Relaxed structures: P3221 SiO2(01-11) on I-42d ZnSnAs2(110)

3 cells of SiO2(01-11) on 2 of ZnSnAs2(110), with [1-213] along [1-11]; the film is strained by −1.2% and −1.9% in the plane and +0.6% along its normal. The learned potential PET-MAD placed the film on the substrate, for up to three pairs of terminations. DFT then relaxed up to 6 Å on each side of the interface, with the rest of the substrate held and the rest of the film rigid, and the same atoms of each slab alone.

The interface (44 As, 108 O, 54 Si, 22 Sn and 22 Zn atoms), relaxed in r2SCAN+rVV10:
250
Lattice="7.1687 0 0 2.3812 13.5144 0 0 0 56" pbc="T T F"
As 2.604 0.789 7.123
As 7.378 7.546 7.123
As 4.857 4.075 7.178
As 2.463 10.832 7.178
Zn 2.673 3.09 7.841
Sn 5.15 6.585 7.806
Zn 7.448 9.847 7.841
Sn 2.756 13.342 7.806
Zn 3.506 0.043 9.304
Zn 8.281 6.801 9.304
Sn 5.985 3.351 9.43
As 1.245 4.325 9.357
Sn 3.591 10.108 9.43
As 6.02 11.082 9.357
As 5.871 0.737 9.563
As 3.478 7.495 9.563
As 2.344 0.762 11.392
As 7.119 7.519 11.392
Sn 2.394 3.385 11.514
Zn 4.784 6.745 11.533
Sn 7.169 10.142 11.514
Zn 2.39 13.503 11.533
As 4.85 4.293 11.62
As 2.456 11.051 11.62
As 6.029 0.924 13.48
As 3.636 7.681 13.48
Sn 3.584 0 13.578
Zn 5.972 3.379 13.578
Sn 1.191 6.757 13.578
Zn 3.578 10.136 13.578
As 1.136 4.144 13.675
As 5.911 10.901 13.675
As 4.72 4.144 15.549
As 2.327 10.901 15.549
Sn 0 0 15.646
Zn 2.388 3.379 15.646
Sn 4.775 6.757 15.646
Zn 7.162 10.136 15.646
As 2.445 0.924 15.743
As 7.22 7.681 15.743
As 1.248 4.303 17.617
As 6.023 11.06 17.617
Zn 3.584 0 17.714
Sn 5.972 3.379 17.714
Zn 1.191 6.757 17.714
Sn 3.578 10.136 17.714
As 5.917 0.765 17.812
As 3.523 7.522 17.812
As 2.333 0.765 19.686
As 7.108 7.522 19.686
Zn 0 0 19.783
Sn 2.388 3.379 19.783
Zn 4.775 6.757 19.783
Sn 7.162 10.136 19.783
As 4.833 4.303 19.88
As 2.439 11.06 19.88
As 6.029 0.924 21.754
As 3.636 7.681 21.754
Sn 3.584 0 21.852
Zn 5.972 3.379 21.852
As 1.136 4.144 21.949
Sn 1.191 6.757 21.852
Zn 3.578 10.136 21.852
As 5.911 10.901 21.949
As 2.299 10.992 23.656
Zn 7.223 10.082 23.82
As 4.721 4.055 23.864
Sn 4.786 6.657 23.879
Sn 7.151 0.076 23.986
As 2.443 0.984 24.038
Zn 2.335 3.445 23.98
As 7.217 7.643 24.078
Sn 3.68 10.057 25.604
As 6.012 11.267 25.601
As 1.164 4.333 25.991
As 3.503 7.481 25.975
Zn 3.598 0.195 26.074
Sn 5.907 3.332 26.113
Zn 8.292 6.799 26.184
As 5.987 0.713 26.267
Sn 7.591 10.226 27.286
As 2.824 10.754 27.864
As 2.4 0.723 28.142
Sn 2.24 3.403 28.182
As 4.676 4.468 28.199
Zn 4.585 7.676 28.156
As 6.986 7.953 28.244
Zn 2.548 13.195 28.159
O 3.305 7.617 29.512
O 5.1 3.425 29.597
O 8.804 12.61 29.738
Si 3.192 0.163 30.33
Si 7.246 8.951 30.444
Si 1.762 4.408 30.562
O 6.891 1.938 30.684
O 5.296 6.449 30.729
O 8.303 10.125 30.66
O 5.902 12.13 30.708
O 4.39 1.134 30.769
Si 5.354 2.428 30.82
O 7.482 5.069 30.846
Si 3.712 6.839 30.831
O 5.759 9.53 30.782
O 3.547 10.989 30.771
Si 9.172 11.518 30.824
O 2.94 5.407 30.968
O 1.852 0.47 31.191
Si 5.034 10.882 31.336
O 7.559 7.666 31.375
O 1.96 3.077 31.462
Si 6.678 6.305 31.521
Si 1.015 1.771 31.621
O 3.455 7.631 32.219
O 5.158 3.159 32.251
O 8.945 12.118 32.314
O 4.966 10.839 32.962
O 6.35 6.08 33.074
O 0.602 1.618 33.159
Si 3.328 7.574 33.823
Si 4.962 3.032 33.854
Si 8.856 12.018 33.907
O 2.778 0.366 34.05
O 1.275 4.905 34.045
O 6.814 9.385 34.036
O 3.47 3.501 34.265
O 1.815 7.938 34.273
Si 5.312 9.932 34.266
O 7.347 12.424 34.329
Si 1.253 0.785 34.377
O 5.13 1.512 34.367
Si 6.911 5.3 34.363
O 3.612 6.099 34.434
O 4.362 8.64 34.438
O 1.988 10.524 34.429
O 6.05 3.956 34.609
O 2.76 12.975 34.641
Si 4.207 0.253 34.788
Si 2.698 4.81 34.796
Si 8.224 9.256 34.792
O 1.219 1.767 35.645
O 6.792 6.272 35.645
O 5.196 10.777 35.645
O 3.983 0.205 36.385
O 2.388 4.71 36.385
O 7.96 9.215 36.385
Si 0.981 1.652 37.24
Si 6.554 6.157 37.24
Si 4.958 10.662 37.24
O 4.436 3.465 37.391
O 2.841 7.97 37.391
O 8.414 12.474 37.391
O 6.629 2.067 37.594
O 5.033 6.572 37.594
O 3.437 11.076 37.594
Si 2.921 3.928 37.688
Si 8.494 8.432 37.688
Si 6.898 12.937 37.688
O 1.203 0.151 37.775
O 6.776 4.656 37.775
O 5.18 9.161 37.775
O 2.026 2.619 37.986
O 7.599 7.124 37.986
O 6.003 11.629 37.986
Si 5.86 3.374 38.131
Si 4.264 7.879 38.131
Si 2.668 12.384 38.131
O 4.443 0.373 38.987
O 2.847 4.878 38.987
O 8.42 9.382 38.987
O 5.611 3.315 39.727
O 4.015 7.82 39.727
O 2.42 12.325 39.727
Si 4.205 0.258 40.583
Si 2.609 4.762 40.583
Si 8.182 9.267 40.583
O 0.491 2.07 40.733
O 6.064 6.575 40.733
O 4.469 11.08 40.733
O 2.684 0.672 40.937
O 1.088 5.177 40.937
O 6.661 9.682 40.937
Si 6.145 2.533 41.03
Si 4.549 7.038 41.03
Si 2.953 11.542 41.03
O 2.831 3.261 41.117
O 8.404 7.766 41.117
O 6.808 12.271 41.117
O 5.25 1.224 41.328
O 3.654 5.729 41.328
O 2.058 10.234 41.328
Si 1.915 1.98 41.473
Si 7.488 6.484 41.473
Si 5.892 10.989 41.473
O 6.071 3.483 42.33
O 4.475 7.988 42.33
O 2.879 12.492 42.33
O 1.666 1.921 43.07
O 7.239 6.425 43.07
O 5.643 10.93 43.07
O 3.713 0.603 43.921
Si 5.82 3.357 43.918
O 2.118 5.108 43.921
Si 4.224 7.862 43.918
O 7.69 9.613 43.921
Si 2.628 12.367 43.918
O 4.314 3.793 44.239
O 2.719 8.298 44.239
O 8.291 12.803 44.239
Si 2.246 1.113 44.329
Si 7.819 5.618 44.329
Si 6.223 10.123 44.329
O 6.027 1.858 44.457
O 4.431 6.363 44.457
O 2.836 10.868 44.457
Si 5.088 0.563 44.776
O 6.869 4.328 44.753
Si 3.492 5.068 44.776
O 5.273 8.833 44.753
Si 1.897 9.573 44.776
O 3.677 13.338 44.753
O 2.312 2.088 45.6
O 7.885 6.592 45.6
O 6.289 11.097 45.6
O 4.691 0.491 46.318
O 3.095 4.995 46.318
O 8.668 9.5 46.318
O 5.139 3.713 47.129
O 3.543 8.217 47.129
O 9.116 12.722 47.129
Si 1.941 2.107 47.171
O 7.517 2.488 47.187
Si 7.514 6.612 47.171
O 5.921 6.993 47.187
Si 5.918 11.117 47.171
O 4.326 11.498 47.187
Si 6.67 3.79 47.294
Si 5.074 8.295 47.294
Si 3.478 12.8 47.294
O 1.925 0.563 47.71
O 7.498 5.068 47.71
O 5.902 9.573 47.71
Si 3.723 4.445 47.757
Si 2.127 8.95 47.757
Si 7.7 13.455 47.757
O 2.81 3.088 48.043
O 8.383 7.593 48.043
O 6.787 12.098 48.043
O 5.568 0.967 48.859
O 3.972 5.471 48.859
O 2.376 9.976 48.859

The strained slab of P3221 SiO2(01-11) alone (108 O and 54 Si atoms), relaxed in r2SCAN+rVV10:
162
Lattice="7.1687 0 0 2.3812 13.5144 0 0 0 33.6" pbc="T T F"
O 4.234 2.603 7.339
O 8.309 10.326 7.558
O 2.702 7.962 7.651
O 6.767 1.89 8.253
O 4.947 6.384 8.253
O 7.37 7.48 8.334
O 3.719 10.714 8.316
Si 7.659 9.059 8.434
Si 5.149 2.238 8.493
Si 3.479 7.053 8.615
O 6.1 9.537 8.671
O 1.925 0.611 8.793
O 7.234 4.981 8.764
Si 2.182 10.645 8.784
Si 6.378 6.372 8.927
Si 0.91 1.835 9.12
O 1.838 3.165 9.191
O 2.675 5.695 9.212
Si 5.073 10.632 9.171
O 5.845 12.064 9.231
Si 3.28 0.096 9.442
O 4.642 0.857 9.378
Si 1.503 4.695 9.374
O 8.675 9.43 9.7
O 5.209 3.252 9.832
O 9.16 11.961 9.78
O 3.824 7.793 10.063
O 6.311 6.416 10.593
O 0.546 1.615 10.702
O 4.601 10.413 10.708
O 2.88 0.411 11.382
Si 4.938 3.121 11.38
O 1.22 4.92 11.352
Si 8.964 11.993 11.38
Si 3.412 7.561 11.572
O 6.781 9.294 11.631
O 3.376 3.463 11.762
Si 6.791 5.474 11.787
O 7.484 12.576 11.76
Si 1.258 0.813 11.869
O 1.866 7.889 11.934
O 3.601 6.018 12.029
Si 5.269 9.706 11.977
O 5.151 1.677 12.095
O 5.967 4.134 12.112
O 1.952 10.568 12.092
O 2.915 12.927 12.116
Si 4.327 0.332 12.333
Si 2.65 4.779 12.314
Si 8.235 9.239 12.312
O 4.42 8.431 12.484
O 1.223 1.765 13.171
O 6.795 6.27 13.171
O 5.2 10.775 13.171
O 3.987 0.203 13.911
O 2.391 4.707 13.911
O 7.964 9.212 13.911
Si 0.985 1.65 14.767
Si 6.558 6.155 14.767
Si 4.962 10.659 14.767
O 4.44 3.462 14.918
O 2.844 7.967 14.918
O 8.417 12.472 14.918
O 6.633 2.064 15.121
O 5.037 6.569 15.121
O 3.441 11.074 15.121
Si 2.925 3.925 15.214
Si 8.498 8.43 15.214
Si 6.902 12.935 15.214
O 1.206 0.148 15.301
O 6.779 4.653 15.301
O 5.184 9.158 15.301
O 2.03 2.617 15.512
O 7.602 7.121 15.512
O 6.006 11.626 15.512
Si 5.864 3.372 15.657
Si 4.268 7.876 15.657
Si 2.672 12.381 15.657
O 4.446 0.37 16.514
O 2.85 4.875 16.514
O 8.423 9.38 16.514
O 5.615 3.313 17.254
O 4.019 7.818 17.254
O 2.423 12.322 17.254
Si 4.208 0.255 18.109
Si 2.613 4.76 18.109
Si 8.185 9.265 18.109
O 0.495 2.067 18.26
O 6.068 6.572 18.26
O 4.472 11.077 18.26
O 2.688 0.669 18.463
O 1.092 5.174 18.463
O 6.665 9.679 18.463
Si 6.148 2.53 18.556
O 2.835 3.259 18.643
Si 4.553 7.035 18.556
O 8.407 7.763 18.643
Si 2.957 11.54 18.556
O 6.811 12.268 18.643
O 5.253 1.222 18.854
O 3.657 5.727 18.854
O 2.062 10.232 18.854
Si 1.919 1.977 19
Si 7.491 6.482 19
Si 5.896 10.987 19
O 6.074 3.48 19.856
O 4.478 7.985 19.856
O 2.883 12.49 19.856
O 1.67 1.918 20.596
O 7.243 6.423 20.596
O 5.647 10.928 20.596
O 3.717 0.601 21.447
Si 5.824 3.355 21.444
O 2.121 5.106 21.447
Si 4.228 7.86 21.444
O 7.694 9.61 21.447
Si 2.632 12.364 21.444
O 4.318 3.791 21.765
O 2.722 8.295 21.765
O 8.295 12.8 21.765
Si 2.249 1.111 21.855
Si 7.822 5.616 21.855
Si 6.226 10.12 21.855
O 6.031 1.855 21.983
O 4.435 6.36 21.983
O 2.839 10.865 21.983
Si 5.092 0.561 22.302
O 6.872 4.326 22.279
Si 3.496 5.066 22.302
O 5.277 8.831 22.279
Si 1.9 9.57 22.302
O 3.681 13.335 22.279
O 2.316 2.085 23.126
O 7.888 6.59 23.126
O 6.293 11.095 23.126
O 4.694 0.488 23.845
O 3.099 4.993 23.845
O 8.671 9.498 23.845
Si 1.945 2.105 24.697
O 7.521 2.485 24.713
O 5.143 3.71 24.655
Si 7.518 6.609 24.697
O 5.925 6.99 24.713
O 3.547 8.215 24.655
Si 5.922 11.114 24.697
O 4.329 11.495 24.713
O 9.12 12.72 24.655
Si 6.673 3.788 24.82
Si 5.077 8.293 24.82
Si 3.482 12.797 24.82
O 1.929 0.561 25.236
O 7.501 5.066 25.236
O 5.906 9.57 25.236
Si 3.727 4.442 25.283
Si 2.131 8.947 25.283
Si 7.704 13.452 25.283
O 2.814 3.085 25.569
O 8.387 7.59 25.569
O 6.791 12.095 25.569
O 5.572 0.964 26.386
O 3.976 5.469 26.386
O 2.38 9.974 26.386
